Relaxed structures: P4/nmm NaMgAs(001) on P3121 Te(10-10)

4 cells of NaMgAs(001) on 3 of Te(10-10), with [100] along [1-210]; the film is strained by +2.3% and +2.2% in the plane and −1.1% along its normal. The learned potential PET-MAD placed the film on the substrate, for up to three pairs of terminations. DFT then relaxed up to 6 Å on each side of the interface, with the rest of the substrate held and the rest of the film rigid, and the same atoms of each slab alone.

The interface (24 As, 24 Mg, 24 Na and 54 Te atoms), relaxed in r2SCAN+rVV10:
126
Lattice="4.4666 0 0 0 17.851 0 0 0 56" pbc="T T F"
Te 2.749 5.838 6.712
Te 2.749 11.788 6.712
Te 2.749 17.738 6.712
Te 1.069 1.902 7.625
Te 1.069 7.852 7.625
Te 1.069 13.802 7.625
Te 2.817 3.876 8.737
Te 2.817 9.826 8.737
Te 2.817 15.777 8.737
Te 0.573 5.936 10.633
Te 0.573 11.886 10.633
Te 0.573 17.837 10.633
Te 3.282 1.983 11.646
Te 3.282 7.934 11.646
Te 3.282 13.884 11.646
Te 0.592 3.967 12.672
Te 0.592 9.917 12.672
Te 0.592 15.868 12.672
Te 2.826 0 14.488
Te 2.826 5.95 14.488
Te 2.826 11.901 14.488
Te 1.048 1.983 15.514
Te 1.048 7.934 15.514
Te 1.048 13.884 15.514
Te 2.826 3.967 16.54
Te 2.826 9.917 16.54
Te 2.826 15.868 16.54
Te 0.592 0 18.356
Te 0.592 5.95 18.356
Te 0.592 11.901 18.356
Te 3.282 1.983 19.382
Te 3.282 7.934 19.382
Te 3.282 13.884 19.382
Te 0.592 3.967 20.408
Te 0.592 9.917 20.408
Te 0.592 15.868 20.408
Te 2.826 0 22.224
Te 2.826 5.95 22.224
Te 2.826 11.901 22.224
Te 1.048 1.983 23.251
Te 1.048 7.934 23.251
Te 1.048 13.884 23.251
Te 2.774 4.003 24.277
Te 2.872 9.93 24.276
Te 2.799 15.853 24.254
Te 0.583 17.779 26.118
Te 0.587 6.053 26.176
Te 0.589 11.653 26.226
Te 3.114 13.566 26.964
Te 3.272 1.904 27.141
Te 3.288 7.871 27.473
Te 0.424 15.701 27.989
Te 0.392 4.04 28.218
Te 0.504 9.689 28.9
Na 2.929 12.069 29.735
Na 2.939 6.102 30.133
Na 2.76 1.877 30.301
Na 2.756 15.795 30.287
As 0.717 8.708 31.44
As 0.699 13.343 31.386
As 0.734 4.272 31.518
As 0.685 17.762 31.522
Mg 0.698 11.085 32.821
Mg 0.716 6.494 32.928
Mg 2.956 8.826 32.854
Mg 2.929 13.293 32.898
Mg 0.704 2.076 33.026
Mg 2.955 4.296 32.998
Mg 0.685 15.513 32.96
Mg 2.926 17.731 33.02
As 2.947 6.614 34.417
As 2.928 11.02 34.373
As 2.945 2.118 34.524
As 2.924 15.473 34.472
Na 0.709 4.333 35.504
Na 0.709 8.796 35.504
Na 0.709 13.259 35.504
Na 0.709 17.721 35.504
Na 2.942 2.102 37.391
Na 2.942 6.564 37.391
Na 2.942 11.027 37.391
Na 2.942 15.49 37.391
As 0.708 4.333 38.447
As 0.708 8.796 38.447
As 0.708 13.259 38.447
As 0.708 17.721 38.447
Mg 0.708 2.102 39.953
Mg 2.942 4.333 39.952
Mg 0.708 6.565 39.953
Mg 2.942 8.796 39.952
Mg 0.708 11.027 39.953
Mg 2.942 13.259 39.952
Mg 0.708 15.49 39.953
Mg 2.942 17.721 39.952
As 2.941 2.102 41.458
As 2.941 6.565 41.458
As 2.941 11.027 41.458
As 2.941 15.49 41.458
Na 0.709 4.333 42.514
Na 0.709 8.796 42.514
Na 0.709 13.259 42.514
Na 0.709 17.721 42.514
Na 2.942 2.102 44.4
Na 2.942 6.564 44.4
Na 2.942 11.027 44.4
Na 2.942 15.49 44.4
As 0.7 4.337 45.424
As 0.7 8.799 45.424
As 0.7 13.262 45.424
As 0.7 17.725 45.424
Mg 0.695 2.102 46.907
Mg 2.931 4.335 46.905
Mg 0.695 6.564 46.907
Mg 2.931 8.798 46.905
Mg 0.695 11.027 46.907
Mg 2.931 13.261 46.905
Mg 0.695 15.49 46.907
Mg 2.931 17.724 46.905
As 2.929 2.106 48.42
As 2.929 6.569 48.42
As 2.929 11.031 48.42
As 2.929 15.494 48.42
Na 0.702 4.338 49.328
Na 0.702 8.801 49.328
Na 0.702 13.264 49.328
Na 0.702 17.727 49.328

The strained slab of P4/nmm NaMgAs(001) alone (24 As, 24 Mg and 24 Na atoms), relaxed in r2SCAN+rVV10:
72
Lattice="4.4666 0 0 0 17.851 0 0 0 32" pbc="T T F"
Na 2.936 2.124 6.563
Na 2.947 6.581 6.564
Na 2.932 11.048 6.562
Na 2.95 15.515 6.563
As 0.705 4.355 7.486
As 0.704 8.818 7.486
As 0.706 13.281 7.486
As 0.707 17.744 7.486
Mg 0.705 2.124 9.014
Mg 2.938 4.356 9.016
Mg 0.705 6.587 9.014
Mg 2.938 8.819 9.015
Mg 0.704 11.05 9.014
Mg 2.939 13.281 9.015
Mg 0.707 15.512 9.014
Mg 2.94 17.744 9.015
As 2.938 2.124 10.508
As 2.938 6.587 10.508
As 2.937 11.05 10.508
As 2.94 15.512 10.508
Na 0.712 4.353 11.552
Na 0.712 8.816 11.552
Na 0.712 13.278 11.552
Na 0.712 17.741 11.552
Na 2.945 2.121 13.439
Na 2.945 6.584 13.439
Na 2.945 11.047 13.439
Na 2.945 15.51 13.439
As 0.711 4.353 14.495
As 0.711 8.816 14.495
As 0.711 13.278 14.495
As 0.711 17.741 14.495
Mg 0.711 2.122 16.001
Mg 2.945 4.353 16
Mg 0.711 6.585 16.001
Mg 2.945 8.816 16
Mg 0.711 11.047 16.001
Mg 2.945 13.279 16
Mg 0.711 15.51 16.001
Mg 2.945 17.741 16
As 2.944 2.122 17.507
As 2.944 6.585 17.507
As 2.944 11.047 17.507
As 2.944 15.51 17.507
Na 0.712 4.353 18.562
Na 0.712 8.816 18.562
Na 0.712 13.278 18.562
Na 0.712 17.741 18.562
Na 2.945 2.121 20.448
Na 2.945 6.584 20.448
Na 2.945 11.047 20.448
Na 2.945 15.51 20.448
As 0.703 4.356 21.472
As 0.703 8.819 21.472
As 0.703 13.282 21.472
As 0.703 17.745 21.472
Mg 0.698 2.122 22.955
Mg 2.934 4.355 22.953
Mg 0.698 6.584 22.955
Mg 2.934 8.818 22.953
Mg 0.698 11.047 22.955
Mg 2.934 13.281 22.953
Mg 0.698 15.51 22.955
Mg 2.934 17.744 22.953
As 2.932 2.126 24.468
As 2.932 6.588 24.468
As 2.932 11.051 24.468
As 2.932 15.514 24.468
Na 0.705 4.358 25.376
Na 0.705 8.821 25.376
Na 0.705 13.284 25.376
Na 0.705 17.746 25.376
